Relaxed structures from a DFT study of the reaction Al-O + H2O → Al-OH + H-O of one molecule with one Al-O bond in amorphous Al3O3N

They can include metastable forms, forms that only their symmetry keeps from distorting, and reference structures, such as a clean host or a free molecule. Many lattices were held, and may come from another functional. Learned potentials proposed many of the starting structures, and made any amorphous part.

A cell of the film after the reaction (48 Al, 2 H, 16 N and 49 O atoms), relaxed in r2SCAN+rVV10:
115
Lattice="10.8304 -0.0225 -0.1457 -0.0193 10.6242 0.0151 -0.1452 0.0149 10.4436" pbc="T T T"
O 9.404 3.304 -0.088
Al 9.02 10.129 -0.056
Al 8.255 7.017 0.007
Al 2.119 9.003 0.049
O 3.679 8.096 0.31
Al 0.526 5.84 0.373
O 9.287 8.453 0.449
O 7.465 5.327 0.475
O 1.034 7.499 0.534
Al 1.171 1.112 0.597
O 6.79 2.573 0.622
O 5.396 10.449 0.577
Al 5.899 6.075 0.712
N 6.602 7.792 0.77
H 9.734 1.306 1.124
O 8.147 0.452 1.189
Al 3.912 0.616 1.269
O 10.528 1.702 1.522
N 4.336 5.546 1.453
O 4.417 2.245 1.574
Al 10.761 8.428 1.56
O 1.414 9.54 1.66
Al 9.985 3.434 1.806
O 0.168 4.977 1.853
Al 4.035 3.845 2.103
O 2.059 1.418 2.418
Al 6.632 2.714 2.461
Al 6.798 7.994 2.59
O 9.978 9.634 2.679
O 3.939 10.046 2.663
Al 8.493 10.588 2.836
H 1.728 0.62 2.886
N 8.333 3.479 2.929
O 10.718 7.193 2.86
O 2.522 4.145 2.969
Al 2.477 9.024 2.997
Al 4.071 6.379 3.091
O 7.963 6.71 3.067
Al 1.092 5.822 3.201
O 5.461 3.834 3.255
N 2.479 7.222 3.335
N 7.042 9.593 3.446
O 5.431 7.417 3.524
Al 1.691 2.768 3.613
O 0.029 3.139 3.558
O 6.245 1.387 3.671
Al 5.326 10.382 3.73
Al 7.956 5.053 3.904
Al 9.42 7.173 3.994
O 9.393 0.816 4.232
O 1.586 9.934 4.276
Al 9.389 2.643 4.388
Al 10.578 9.999 4.385
O 9.394 5.612 4.811
N 4.095 5.674 4.856
Al 5.169 4.23 4.988
O 1.12 5.614 5.03
N 9.284 8.664 5.035
O 6.677 5.275 5.121
Al 2.583 6.627 5.17
Al 7.59 9.345 5.192
O 2.15 2.231 5.295
Al 5.619 6.752 5.303
Al 6.532 1.692 5.44
N 4.346 10.443 5.357
O 7.863 2.828 5.568
O 10.35 3.265 5.749
Al 3.689 1.479 5.932
O 6.31 8.323 5.871
Al 2.419 9.771 5.954
N 5.073 2.706 6.132
Al 10.638 5.089 6.114
N 7.055 0.141 6.323
N 2.72 7.988 6.422
O 0.559 9.84 6.425
Al 0.95 2.675 6.635
Al 10.084 8.571 6.616
Al 5.498 9.724 6.724
O 5.256 6.462 7.072
Al 8.153 3.443 7.21
N 10.673 6.944 7.179
O 2.899 0.539 7.257
O 9.239 4.776 7.371
O 1.177 4.189 7.534
Al 4.05 7.561 7.748
O 9.395 9.712 7.749
Al 8.155 0.333 7.755
O 0.384 1.539 7.801
Al 1.489 7.587 7.823
O 8.699 1.995 8.094
Al 5.139 2.987 8.086
Al 9.342 6.252 8.233
Al 6.272 5.808 8.317
Al 0.257 10.469 8.312
N 6.738 3.988 8.385
N 4.743 9.204 8.403
O 7.699 6.867 8.625
O 3.631 3.524 8.681
O 2.767 6.767 8.658
Al 3.777 0.261 8.816
O 1.294 9.068 8.796
O 5.272 1.365 8.855
Al 2 3.834 9.087
Al 10.207 2.16 9.197
O 7.473 10.506 9.33
O 5.046 6.189 9.543
N 10.428 0.362 9.836
O 9.659 6.075 9.927
O 1.016 2.685 10.039
Al 7.574 3.78 10.123
N 2.638 0.25 10.311
Al 6.449 0.947 10.32
O 1.894 5.15 10.272
Al 3.314 6.292 10.307
Al 5.158 8.815 10.288
